Relaxed surfaces of Mg4Rh6NiAs6 (I-4m2)

Miller indices refer to the conventional cell with roughly a = 8.0 Å, c = 8.0 Å. A slab's termination, or an adsorbate's site, needn't be the most stable one. Unless it was free, the lattice is the bulk crystal's, which may come from another functional.

A (111) slab (48 As, 32 Mg, 8 Ni and 48 Rh atoms), relaxed in RPBE with the first 95 atoms held:
136
Lattice="11.535 0 0 0.1557 20.0684 0 0 0 23.7787" pbc="T T F"
Rh 0.182 20.018 6.386
As 0.095 8.893 6.738
As 5.96 18.906 6.739
As 1.977 5.59 6.758
As 9.635 5.63 6.76
As 3.964 15.636 6.753
As 7.819 15.615 6.757
Mg 5.785 3.284 6.856
Mg 11.63 13.328 6.864
Rh 4.388 0.77 7.213
Rh 7.236 0.777 7.202
Mg 0.032 3.436 7.176
Rh 8.688 3.439 7.23
Rh 4.382 5.789 7.202
Mg 2.921 8.313 7.225
Mg 8.808 8.345 7.2
Rh 1.523 10.83 7.222
Rh 10.21 10.829 7.224
Rh 3.001 13.453 7.235
Mg 5.878 13.476 7.187
Rh 10.226 15.844 7.189
Mg 3.121 18.363 7.182
Mg 8.816 18.364 7.213
As 1.918 1.056 7.313
As 9.697 1.132 7.268
Rh 2.852 3.36 7.255
Ni 7.317 5.804 7.267
As 5.889 7.792 7.264
As 4.013 11.124 7.264
As 7.708 11.104 7.317
Rh 8.709 13.406 7.273
Ni 1.651 15.826 7.276
As 0.237 17.799 7.258
Rh 5.931 16.711 8.242
Rh 0.082 6.69 8.254
As 5.872 5.423 9.126
As 0.182 15.457 9.126
As 3.971 2.282 9.17
As 7.634 2.273 9.156
As 1.944 12.307 9.156
As 9.817 12.317 9.17
Rh 10.19 2.47 9.437
Rh 7.334 7.481 9.428
Mg 0.102 10.02 9.436
Rh 4.5 12.504 9.437
Rh 1.644 17.515 9.428
Mg 5.947 20.054 9.436
Rh 2.89 0.003 9.482
Ni 1.5 2.486 9.46
Mg 2.976 5.02 9.46
Mg 8.744 4.986 9.483
Rh 4.423 7.503 9.46
Rh 2.968 10.024 9.491
Mg 5.87 9.986 9.46
Rh 8.735 10.037 9.482
Ni 7.346 12.52 9.46
Mg 3.054 15.02 9.483
Mg 8.822 15.054 9.46
Rh 10.268 17.537 9.46
Mg 0.18 20.02 9.46
Rh 8.813 20.058 9.491
As 0.104 4.535 9.749
As 5.95 14.569 9.749
As 1.899 7.737 9.793
As 9.825 7.716 9.763
As 4.135 17.75 9.763
As 7.744 17.772 9.793
Rh 5.845 3.314 10.639
Rh 0.156 13.349 10.639
As 0.104 2.063 11.485
As 7.711 8.947 11.516
As 4.049 8.957 11.53
As 5.95 12.097 11.485
As 2.022 18.981 11.516
As 9.895 18.991 11.53
Mg 2.976 1.626 11.843
Mg 8.744 1.66 11.819
Rh 1.566 4.121 11.787
Rh 10.19 4.143 11.819
Mg 0.102 6.626 11.819
Rh 2.968 6.677 11.842
Mg 5.87 6.66 11.795
Rh 10.268 9.144 11.797
Ni 1.578 9.16 11.819
Mg 3.054 11.694 11.819
Mg 8.822 11.66 11.843
Rh 4.501 14.177 11.819
Rh 7.412 14.155 11.787
Mg 0.18 16.694 11.795
Mg 5.947 16.66 11.819
Rh 8.813 16.712 11.842
Rh 4.578 19.179 11.797
Ni 7.424 19.194 11.819
Rh 8.735 6.664 11.851
Rh 3.046 16.698 11.851
As 5.853 1.19 12.118
As 4.051 4.352 12.146
As 7.669 4.377 12.143
As 0.163 11.203 12.132
As 1.968 14.405 12.131
As 9.911 14.385 12.143
Rh 5.929 9.991 13.03
Rh 0.234 20.04 13.033
Rh 7.361 0.739 14.017
As 2.011 5.585 14.025
As 9.72 5.568 14.018
Rh 4.539 5.837 14.046
Ni 7.281 5.818 14.003
As 0.159 8.785 13.962
Rh 1.671 10.783 14.012
As 3.986 15.604 14.013
As 7.889 15.615 14.008
Ni 1.577 15.868 13.999
As 5.986 18.844 13.966
Rh 4.357 0.784 14.069
Mg 0.093 3.255 14.053
Rh 2.958 3.263 14.071
Rh 8.719 3.265 14.073
Mg 3.141 8.355 14.092
Mg 8.744 8.37 14.079
Rh 10.207 10.817 14.07
Rh 3.037 13.304 14.082
Mg 5.938 13.314 14.066
Rh 8.803 13.303 14.08
Rh 10.39 15.892 14.058
Mg 3.072 18.397 14.099
Mg 8.97 18.389 14.101
Mg 5.853 3.25 14.424
Mg 0.162 13.285 14.43
As 1.973 1.069 14.539
As 9.728 1.077 14.52
As 5.974 7.74 14.524
As 4.035 11.097 14.519
As 7.826 11.094 14.542
As 0.29 17.802 14.518
Rh 5.94 16.65 14.889

A (111) slab with H added as an adsorbate (48 As, 1 H, 32 Mg, 8 Ni and 48 Rh atoms), relaxed in RPBE with the first 95 atoms held:
137
Lattice="11.535 0 0 0.1557 20.0684 0 0 0 23.7787" pbc="T T F"
Rh 0.182 20.018 6.386
As 0.095 8.893 6.738
As 5.96 18.906 6.739
As 1.977 5.59 6.758
As 9.635 5.63 6.76
As 3.964 15.636 6.753
As 7.819 15.615 6.757
Mg 5.785 3.284 6.856
Mg 11.63 13.328 6.864
Rh 4.388 0.77 7.213
Rh 7.236 0.777 7.202
Mg 0.032 3.436 7.176
Rh 8.688 3.439 7.23
Rh 4.382 5.789 7.202
Mg 2.921 8.313 7.225
Mg 8.808 8.345 7.2
Rh 1.523 10.83 7.222
Rh 10.21 10.829 7.224
Rh 3.001 13.453 7.235
Mg 5.878 13.476 7.187
Rh 10.226 15.844 7.189
Mg 3.121 18.363 7.182
Mg 8.816 18.364 7.213
As 1.918 1.056 7.313
As 9.697 1.132 7.268
Rh 2.852 3.36 7.255
Ni 7.317 5.804 7.267
As 5.889 7.792 7.264
As 4.013 11.124 7.264
As 7.708 11.104 7.317
Rh 8.709 13.406 7.273
Ni 1.651 15.826 7.276
As 0.237 17.799 7.258
Rh 5.931 16.711 8.242
Rh 0.082 6.69 8.254
As 5.872 5.423 9.126
As 0.182 15.457 9.126
As 3.971 2.282 9.17
As 7.634 2.273 9.156
As 1.944 12.307 9.156
As 9.817 12.317 9.17
Rh 10.19 2.47 9.437
Rh 7.334 7.481 9.428
Mg 0.102 10.02 9.436
Rh 4.5 12.504 9.437
Rh 1.644 17.515 9.428
Mg 5.947 20.054 9.436
Rh 2.89 0.003 9.482
Ni 1.5 2.486 9.46
Mg 2.976 5.02 9.46
Mg 8.744 4.986 9.483
Rh 4.423 7.503 9.46
Rh 2.968 10.024 9.491
Mg 5.87 9.986 9.46
Rh 8.735 10.037 9.482
Ni 7.346 12.52 9.46
Mg 3.054 15.02 9.483
Mg 8.822 15.054 9.46
Rh 10.268 17.537 9.46
Mg 0.18 20.02 9.46
Rh 8.813 20.058 9.491
As 0.104 4.535 9.749
As 5.95 14.569 9.749
As 1.899 7.737 9.793
As 9.825 7.716 9.763
As 4.135 17.75 9.763
As 7.744 17.772 9.793
Rh 5.845 3.314 10.639
Rh 0.156 13.349 10.639
As 0.104 2.063 11.485
As 7.711 8.947 11.516
As 4.049 8.957 11.53
As 5.95 12.097 11.485
As 2.022 18.981 11.516
As 9.895 18.991 11.53
Mg 2.976 1.626 11.843
Mg 8.744 1.66 11.819
Rh 1.566 4.121 11.787
Rh 10.19 4.143 11.819
Mg 0.102 6.626 11.819
Rh 2.968 6.677 11.842
Mg 5.87 6.66 11.795
Rh 10.268 9.144 11.797
Ni 1.578 9.16 11.819
Mg 3.054 11.694 11.819
Mg 8.822 11.66 11.843
Rh 4.501 14.177 11.819
Rh 7.412 14.155 11.787
Mg 0.18 16.694 11.795
Mg 5.947 16.66 11.819
Rh 8.813 16.712 11.842
Rh 4.578 19.179 11.797
Ni 7.424 19.194 11.819
Rh 8.735 6.664 11.851
Rh 3.046 16.698 11.851
As 5.855 1.181 12.112
As 4.041 4.366 12.143
As 7.689 4.379 12.132
As 0.164 11.204 12.131
As 1.968 14.404 12.13
As 9.911 14.385 12.143
Rh 5.92 9.998 13.01
Rh 0.234 20.043 13.032
Rh 7.364 0.725 14.015
Mg 0.102 3.246 14.049
As 2.046 5.589 14.024
As 9.722 5.562 14.013
Ni 7.281 5.817 14.044
As 0.16 8.783 13.963
Rh 1.667 10.782 14.013
As 3.986 15.602 14.011
As 7.889 15.611 14.006
Ni 1.575 15.867 13.998
As 5.987 18.835 13.969
Rh 4.355 0.77 14.069
Rh 2.968 3.264 14.081
Rh 8.733 3.263 14.08
Rh 4.581 5.827 14.082
Mg 3.152 8.366 14.089
Mg 8.746 8.374 14.083
Rh 10.207 10.816 14.07
Rh 3.034 13.306 14.08
Mg 5.937 13.312 14.066
Rh 8.808 13.302 14.084
Rh 10.391 15.888 14.059
Mg 3.068 18.389 14.101
Mg 8.972 18.381 14.103
Mg 5.853 3.138 14.424
Mg 0.163 13.283 14.432
As 1.978 1.068 14.543
As 9.725 1.072 14.524
As 4.033 11.099 14.518
As 7.824 11.095 14.538
As 0.288 17.801 14.517
As 5.985 7.841 14.551
H 5.998 5.148 14.902
Rh 5.941 16.642 14.894

A (111) slab with H added as an adsorbate (48 As, 1 H, 32 Mg, 8 Ni and 48 Rh atoms), relaxed in RPBE with the first 95 atoms held:
137
Lattice="11.535 0 0 0.1557 20.0684 0 0 0 23.7787" pbc="T T F"
Rh 5.945 16.649 6.387
As 1.982 1.073 6.74
As 7.837 11.096 6.737
As 9.733 1.076 6.756
As 5.974 7.74 6.754
As 4.039 11.094 6.758
As 0.287 17.804 6.759
Mg 5.855 3.246 6.862
Mg 0.164 13.287 6.856
Rh 4.365 0.786 7.215
Mg 0.097 3.253 7.227
Rh 2.97 3.264 7.219
Rh 8.723 3.264 7.203
Rh 4.541 5.835 7.239
Mg 3.141 8.353 7.186
Mg 8.746 8.374 7.201
Rh 10.218 10.825 7.223
Rh 3.047 13.304 7.188
Mg 5.942 13.311 7.212
Rh 8.81 13.305 7.205
Rh 10.392 15.891 7.226
Mg 3.073 18.4 7.18
Mg 8.972 18.388 7.176
Rh 7.367 0.735 7.258
As 2.014 5.581 7.257
As 9.719 5.568 7.261
Ni 7.282 5.819 7.272
As 0.159 8.789 7.319
Rh 1.674 10.785 7.272
As 3.989 15.607 7.263
As 7.892 15.614 7.27
Ni 1.581 15.874 7.268
As 5.987 18.843 7.311
Rh 5.932 9.993 8.25
Rh 0.237 20.042 8.246
As 7.666 4.378 9.126
As 1.977 14.412 9.126
As 5.872 1.175 9.17
As 4.057 4.356 9.156
As 0.182 11.209 9.17
As 9.903 14.39 9.156
Mg 2.976 1.626 9.436
Rh 2.968 6.677 9.437
Rh 8.735 6.664 9.428
Mg 8.822 11.66 9.436
Rh 3.046 16.698 9.428
Rh 8.813 16.712 9.437
Mg 8.744 1.66 9.46
Rh 1.566 4.121 9.491
Rh 10.19 4.143 9.46
Mg 0.102 6.626 9.46
Mg 5.87 6.66 9.483
Rh 10.268 9.144 9.482
Ni 1.578 9.16 9.46
Mg 3.054 11.694 9.46
Rh 4.501 14.177 9.46
Rh 7.412 14.155 9.491
Mg 0.18 16.694 9.483
Mg 5.947 16.66 9.46
Rh 4.578 19.179 9.482
Ni 7.424 19.194 9.46
As 4.049 8.957 9.749
As 9.895 18.991 9.749
As 0.104 2.063 9.793
As 7.711 8.947 9.763
As 5.95 12.097 9.793
As 2.022 18.981 9.763
Rh 5.845 3.314 10.639
Rh 0.156 13.349 10.639
As 0.104 4.535 11.53
As 1.899 7.737 11.485
As 9.825 7.716 11.516
As 5.95 14.569 11.53
As 4.135 17.75 11.516
As 7.744 17.772 11.485
Rh 2.89 0.003 11.797
Ni 1.5 2.486 11.819
Rh 10.19 2.47 11.842
Mg 2.976 5.02 11.819
Mg 8.744 4.986 11.795
Rh 4.423 7.503 11.819
Mg 0.102 10.02 11.843
Rh 2.968 10.024 11.787
Mg 5.87 9.986 11.819
Rh 8.735 10.037 11.797
Rh 4.5 12.504 11.842
Ni 7.346 12.52 11.819
Mg 3.054 15.02 11.795
Mg 8.822 15.054 11.819
Rh 10.268 17.537 11.819
Mg 0.18 20.02 11.819
Mg 5.947 20.054 11.843
Rh 8.813 20.058 11.787
Rh 7.334 7.481 11.851
Rh 1.644 17.515 11.851
As 3.993 2.269 12.122
As 7.622 2.271 12.139
As 5.869 5.425 12.143
As 1.967 12.304 12.144
As 9.813 12.3 12.122
As 0.173 15.461 12.116
Rh 0.083 6.686 13.023
Rh 5.946 16.705 13.016
As 1.918 1.054 13.964
As 9.701 1.129 14.006
Rh 2.858 3.355 14.02
Ni 7.315 5.805 14.007
As 5.883 7.795 14.016
As 7.69 11.102 13.962
As 4.002 11.157 14.02
Rh 8.699 13.397 14.012
Ni 1.65 15.821 14.026
As 0.227 17.791 14.01
Rh 4.389 0.762 14.075
Rh 7.239 0.774 14.086
Mg 0.034 3.433 14.101
Rh 8.688 3.437 14.053
Rh 4.384 5.786 14.074
Mg 2.922 8.309 14.051
Mg 8.798 8.337 14.08
Rh 1.526 10.824 14.073
Rh 10.197 10.807 14.066
Rh 2.979 13.486 14.089
Mg 5.872 13.502 14.09
Rh 10.223 15.845 14.08
Mg 3.121 18.363 14.109
Mg 8.816 18.366 14.065
Mg 5.784 3.287 14.432
Mg 11.54 13.27 14.403
As 1.978 5.583 14.518
As 9.633 5.629 14.516
As 0.093 8.886 14.541
As 7.823 15.611 14.519
As 5.968 18.897 14.533
As 4.039 15.706 14.553
H 1.694 14.385 14.896
Rh 0.184 20.007 14.887

A (111) slab with H added as an adsorbate (48 As, 1 H, 32 Mg, 8 Ni and 48 Rh atoms), relaxed in RPBE with the first 95 atoms held:
137
Lattice="11.535 0 0 0.1557 20.0684 0 0 0 23.7787" pbc="T T F"
Rh 5.945 16.649 6.387
As 1.982 1.073 6.74
As 7.837 11.096 6.737
As 9.733 1.076 6.756
As 5.974 7.74 6.754
As 4.039 11.094 6.758
As 0.287 17.804 6.759
Mg 5.855 3.246 6.862
Mg 0.164 13.287 6.856
Rh 4.365 0.786 7.215
Mg 0.097 3.253 7.227
Rh 2.97 3.264 7.219
Rh 8.723 3.264 7.203
Rh 4.541 5.835 7.239
Mg 3.141 8.353 7.186
Mg 8.746 8.374 7.201
Rh 10.218 10.825 7.223
Rh 3.047 13.304 7.188
Mg 5.942 13.311 7.212
Rh 8.81 13.305 7.205
Rh 10.392 15.891 7.226
Mg 3.073 18.4 7.18
Mg 8.972 18.388 7.176
Rh 7.367 0.735 7.258
As 2.014 5.581 7.257
As 9.719 5.568 7.261
Ni 7.282 5.819 7.272
As 0.159 8.789 7.319
Rh 1.674 10.785 7.272
As 3.989 15.607 7.263
As 7.892 15.614 7.27
Ni 1.581 15.874 7.268
As 5.987 18.843 7.311
Rh 5.932 9.993 8.25
Rh 0.237 20.042 8.246
As 7.666 4.378 9.126
As 1.977 14.412 9.126
As 5.872 1.175 9.17
As 4.057 4.356 9.156
As 0.182 11.209 9.17
As 9.903 14.39 9.156
Mg 2.976 1.626 9.436
Rh 2.968 6.677 9.437
Rh 8.735 6.664 9.428
Mg 8.822 11.66 9.436
Rh 3.046 16.698 9.428
Rh 8.813 16.712 9.437
Mg 8.744 1.66 9.46
Rh 1.566 4.121 9.491
Rh 10.19 4.143 9.46
Mg 0.102 6.626 9.46
Mg 5.87 6.66 9.483
Rh 10.268 9.144 9.482
Ni 1.578 9.16 9.46
Mg 3.054 11.694 9.46
Rh 4.501 14.177 9.46
Rh 7.412 14.155 9.491
Mg 0.18 16.694 9.483
Mg 5.947 16.66 9.46
Rh 4.578 19.179 9.482
Ni 7.424 19.194 9.46
As 4.049 8.957 9.749
As 9.895 18.991 9.749
As 0.104 2.063 9.793
As 7.711 8.947 9.763
As 5.95 12.097 9.793
As 2.022 18.981 9.763
Rh 5.845 3.314 10.639
Rh 0.156 13.349 10.639
As 0.104 4.535 11.53
As 1.899 7.737 11.485
As 9.825 7.716 11.516
As 5.95 14.569 11.53
As 4.135 17.75 11.516
As 7.744 17.772 11.485
Rh 2.89 0.003 11.797
Ni 1.5 2.486 11.819
Rh 10.19 2.47 11.842
Mg 2.976 5.02 11.819
Mg 8.744 4.986 11.795
Rh 4.423 7.503 11.819
Mg 0.102 10.02 11.843
Rh 2.968 10.024 11.787
Mg 5.87 9.986 11.819
Rh 8.735 10.037 11.797
Rh 4.5 12.504 11.842
Ni 7.346 12.52 11.819
Mg 3.054 15.02 11.795
Mg 8.822 15.054 11.819
Rh 10.268 17.537 11.819
Mg 0.18 20.02 11.819
Mg 5.947 20.054 11.843
Rh 8.813 20.058 11.787
Rh 7.334 7.481 11.851
Rh 1.644 17.515 11.851
As 3.993 2.269 12.121
As 7.622 2.27 12.138
As 5.87 5.424 12.143
As 1.964 12.294 12.138
As 9.801 12.291 12.121
As 0.181 15.456 12.118
Rh 0.08 6.675 13.007
Rh 5.929 16.704 13.035
As 1.917 1.057 13.964
As 9.698 1.134 14.01
Rh 2.86 3.355 14.02
Ni 7.317 5.801 14.006
As 5.891 7.791 14.021
Mg 2.928 8.295 14.049
As 4.015 11.129 14.009
As 7.715 11.113 13.961
Rh 8.71 13.404 14.017
Ni 1.647 15.83 13.991
As 0.241 17.802 14.02
Rh 4.388 0.764 14.074
Rh 7.237 0.772 14.084
Mg 0.034 3.433 14.101
Rh 8.684 3.436 14.052
Rh 4.385 5.787 14.073
Mg 8.803 8.322 14.074
Rh 1.521 10.823 14.108
Rh 10.217 10.812 14.107
Rh 3.008 13.449 14.057
Mg 5.88 13.504 14.087
Rh 10.228 15.855 14.08
Mg 3.121 18.363 14.098
Mg 8.822 18.373 14.066
Mg 5.786 3.287 14.433
Mg 0.107 13.463 14.381
As 1.978 5.58 14.516
As 9.636 5.623 14.52
As 0.096 8.808 14.538
As 3.956 15.639 14.533
As 7.83 15.62 14.521
As 5.961 18.897 14.537
Rh 0.182 20.019 14.896
H 0.108 11.511 14.951

A (111) slab with H added as an adsorbate (48 As, 1 H, 32 Mg, 8 Ni and 48 Rh atoms), relaxed in RPBE with the first 95 atoms held:
137
Lattice="11.535 0 0 0.1557 20.0684 0 0 0 23.7787" pbc="T T F"
Rh 5.945 16.649 6.387
As 1.982 1.073 6.74
As 7.837 11.096 6.737
As 9.733 1.076 6.756
As 5.974 7.74 6.754
As 4.039 11.094 6.758
As 0.287 17.804 6.759
Mg 5.855 3.246 6.862
Mg 0.164 13.287 6.856
Rh 4.365 0.786 7.215
Mg 0.097 3.253 7.227
Rh 2.97 3.264 7.219
Rh 8.723 3.264 7.203
Rh 4.541 5.835 7.239
Mg 3.141 8.353 7.186
Mg 8.746 8.374 7.201
Rh 10.218 10.825 7.223
Rh 3.047 13.304 7.188
Mg 5.942 13.311 7.212
Rh 8.81 13.305 7.205
Rh 10.392 15.891 7.226
Mg 3.073 18.4 7.18
Mg 8.972 18.388 7.176
Rh 7.367 0.735 7.258
As 2.014 5.581 7.257
As 9.719 5.568 7.261
Ni 7.282 5.819 7.272
As 0.159 8.789 7.319
Rh 1.674 10.785 7.272
As 3.989 15.607 7.263
As 7.892 15.614 7.27
Ni 1.581 15.874 7.268
As 5.987 18.843 7.311
Rh 5.932 9.993 8.25
Rh 0.237 20.042 8.246
As 7.666 4.378 9.126
As 1.977 14.412 9.126
As 5.872 1.175 9.17
As 4.057 4.356 9.156
As 0.182 11.209 9.17
As 9.903 14.39 9.156
Mg 2.976 1.626 9.436
Rh 2.968 6.677 9.437
Rh 8.735 6.664 9.428
Mg 8.822 11.66 9.436
Rh 3.046 16.698 9.428
Rh 8.813 16.712 9.437
Mg 8.744 1.66 9.46
Rh 1.566 4.121 9.491
Rh 10.19 4.143 9.46
Mg 0.102 6.626 9.46
Mg 5.87 6.66 9.483
Rh 10.268 9.144 9.482
Ni 1.578 9.16 9.46
Mg 3.054 11.694 9.46
Rh 4.501 14.177 9.46
Rh 7.412 14.155 9.491
Mg 0.18 16.694 9.483
Mg 5.947 16.66 9.46
Rh 4.578 19.179 9.482
Ni 7.424 19.194 9.46
As 4.049 8.957 9.749
As 9.895 18.991 9.749
As 0.104 2.063 9.793
As 7.711 8.947 9.763
As 5.95 12.097 9.793
As 2.022 18.981 9.763
Rh 5.845 3.314 10.639
Rh 0.156 13.349 10.639
As 0.104 4.535 11.53
As 1.899 7.737 11.485
As 9.825 7.716 11.516
As 5.95 14.569 11.53
As 4.135 17.75 11.516
As 7.744 17.772 11.485
Rh 2.89 0.003 11.797
Ni 1.5 2.486 11.819
Rh 10.19 2.47 11.842
Mg 2.976 5.02 11.819
Mg 8.744 4.986 11.795
Rh 4.423 7.503 11.819
Mg 0.102 10.02 11.843
Rh 2.968 10.024 11.787
Mg 5.87 9.986 11.819
Rh 8.735 10.037 11.797
Rh 4.5 12.504 11.842
Ni 7.346 12.52 11.819
Mg 3.054 15.02 11.795
Mg 8.822 15.054 11.819
Rh 10.268 17.537 11.819
Mg 0.18 20.02 11.819
Mg 5.947 20.054 11.843
Rh 8.813 20.058 11.787
Rh 7.334 7.481 11.851
Rh 1.644 17.515 11.851
As 3.98 2.257 12.143
As 7.611 2.286 12.123
As 5.869 5.425 12.144
As 1.947 12.305 12.149
As 9.822 12.304 12.132
As 0.189 15.434 12.111
Rh 0.08 6.684 13.03
Rh 5.93 16.709 13.026
Rh 7.192 0.81 14.049
As 1.836 1.009 13.985
As 9.654 1.187 13.983
Rh 2.82 3.327 14.035
Rh 8.664 3.476 14.043
Ni 7.31 5.817 14.008
As 5.872 7.789 14.019
As 4.022 11.109 14.014
As 7.703 11.101 13.965
Rh 8.706 13.404 14.01
Ni 1.67 15.777 13.98
As 0.279 17.738 13.993
Rh 4.342 0.736 14.093
Mg 11.554 3.455 14.105
Rh 4.374 5.771 14.069
Mg 2.921 8.302 14.057
Mg 8.79 8.353 14.081
Rh 1.528 10.815 14.068
Rh 10.212 10.815 14.065
Rh 3.017 13.438 14.055
Mg 5.892 13.482 14.096
Rh 10.252 15.8 14.051
Mg 3.154 18.339 14.101
Mg 9.004 18.471 14.213
Mg 5.755 3.279 14.433
Mg 11.633 13.313 14.428
As 1.976 5.566 14.518
As 9.629 5.651 14.521
As 0.096 8.881 14.543
As 3.98 15.622 14.533
As 7.849 15.646 14.498
As 5.988 18.906 14.516
Rh 11.49 19.895 14.955
H 10.276 19.202 15.831

A (111) slab with CH3 added as an adsorbate (48 As, 1 C, 3 H, 32 Mg, 8 Ni and 48 Rh atoms), relaxed in RPBE with the first 95 atoms held:
140
Lattice="11.535 0 0 0.1557 20.0684 0 0 0 23.7787" pbc="T T F"
Rh 5.945 16.649 6.387
As 1.982 1.073 6.74
As 7.837 11.096 6.737
As 9.733 1.076 6.756
As 5.974 7.74 6.754
As 4.039 11.094 6.758
As 0.287 17.804 6.759
Mg 5.855 3.246 6.862
Mg 0.164 13.287 6.856
Rh 4.365 0.786 7.215
Mg 0.097 3.253 7.227
Rh 2.97 3.264 7.219
Rh 8.723 3.264 7.203
Rh 4.541 5.835 7.239
Mg 3.141 8.353 7.186
Mg 8.746 8.374 7.201
Rh 10.218 10.825 7.223
Rh 3.047 13.304 7.188
Mg 5.942 13.311 7.212
Rh 8.81 13.305 7.205
Rh 10.392 15.891 7.226
Mg 3.073 18.4 7.18
Mg 8.972 18.388 7.176
Rh 7.367 0.735 7.258
As 2.014 5.581 7.257
As 9.719 5.568 7.261
Ni 7.282 5.819 7.272
As 0.159 8.789 7.319
Rh 1.674 10.785 7.272
As 3.989 15.607 7.263
As 7.892 15.614 7.27
Ni 1.581 15.874 7.268
As 5.987 18.843 7.311
Rh 5.932 9.993 8.25
Rh 0.237 20.042 8.246
As 7.666 4.378 9.126
As 1.977 14.412 9.126
As 5.872 1.175 9.17
As 4.057 4.356 9.156
As 0.182 11.209 9.17
As 9.903 14.39 9.156
Mg 2.976 1.626 9.436
Rh 2.968 6.677 9.437
Rh 8.735 6.664 9.428
Mg 8.822 11.66 9.436
Rh 3.046 16.698 9.428
Rh 8.813 16.712 9.437
Mg 8.744 1.66 9.46
Rh 1.566 4.121 9.491
Rh 10.19 4.143 9.46
Mg 0.102 6.626 9.46
Mg 5.87 6.66 9.483
Rh 10.268 9.144 9.482
Ni 1.578 9.16 9.46
Mg 3.054 11.694 9.46
Rh 4.501 14.177 9.46
Rh 7.412 14.155 9.491
Mg 0.18 16.694 9.483
Mg 5.947 16.66 9.46
Rh 4.578 19.179 9.482
Ni 7.424 19.194 9.46
As 4.049 8.957 9.749
As 9.895 18.991 9.749
As 0.104 2.063 9.793
As 7.711 8.947 9.763
As 5.95 12.097 9.793
As 2.022 18.981 9.763
Rh 5.845 3.314 10.639
Rh 0.156 13.349 10.639
As 0.104 4.535 11.53
As 1.899 7.737 11.485
As 9.825 7.716 11.516
As 5.95 14.569 11.53
As 4.135 17.75 11.516
As 7.744 17.772 11.485
Rh 2.89 0.003 11.797
Ni 1.5 2.486 11.819
Rh 10.19 2.47 11.842
Mg 2.976 5.02 11.819
Mg 8.744 4.986 11.795
Rh 4.423 7.503 11.819
Mg 0.102 10.02 11.843
Rh 2.968 10.024 11.787
Mg 5.87 9.986 11.819
Rh 8.735 10.037 11.797
Rh 4.5 12.504 11.842
Ni 7.346 12.52 11.819
Mg 3.054 15.02 11.795
Mg 8.822 15.054 11.819
Rh 10.268 17.537 11.819
Mg 0.18 20.02 11.819
Mg 5.947 20.054 11.843
Rh 8.813 20.058 11.787
Rh 7.334 7.481 11.851
Rh 1.644 17.515 11.851
As 3.98 2.257 12.144
As 7.614 2.284 12.126
As 5.869 5.425 12.143
As 1.946 12.305 12.15
As 9.823 12.303 12.131
As 0.188 15.439 12.113
Rh 0.081 6.683 13.03
Rh 5.93 16.71 13.03
As 1.823 1.005 13.971
As 9.667 1.177 13.984
Rh 2.816 3.325 14.034
Rh 8.672 3.47 14.047
Ni 7.312 5.815 14.008
As 5.872 7.786 14.02
As 4.022 11.111 14.014
As 7.704 11.102 13.965
Rh 8.707 13.404 14.008
Ni 1.669 15.788 13.98
As 0.273 17.756 13.999
Rh 4.338 0.737 14.093
Rh 7.195 0.805 14.054
Mg 11.555 3.455 14.104
Rh 4.374 5.769 14.068
Mg 2.92 8.301 14.055
Mg 8.789 8.355 14.081
Rh 1.529 10.815 14.069
Rh 10.213 10.814 14.065
Rh 3.016 13.441 14.055
Mg 5.891 13.483 14.094
Rh 10.25 15.802 14.054
Mg 3.153 18.339 14.096
Mg 9.01 18.478 14.204
Mg 5.757 3.278 14.43
Mg 11.633 13.315 14.423
As 1.976 5.565 14.519
As 9.629 5.651 14.521
As 0.097 8.88 14.543
As 3.978 15.624 14.535
As 7.849 15.642 14.496
As 5.984 18.91 14.515
Rh 11.503 19.91 15.012
H 9.664 18.14 16.378
C 10.142 19.14 16.48
H 9.372 19.862 16.786
H 10.852 19.004 17.316
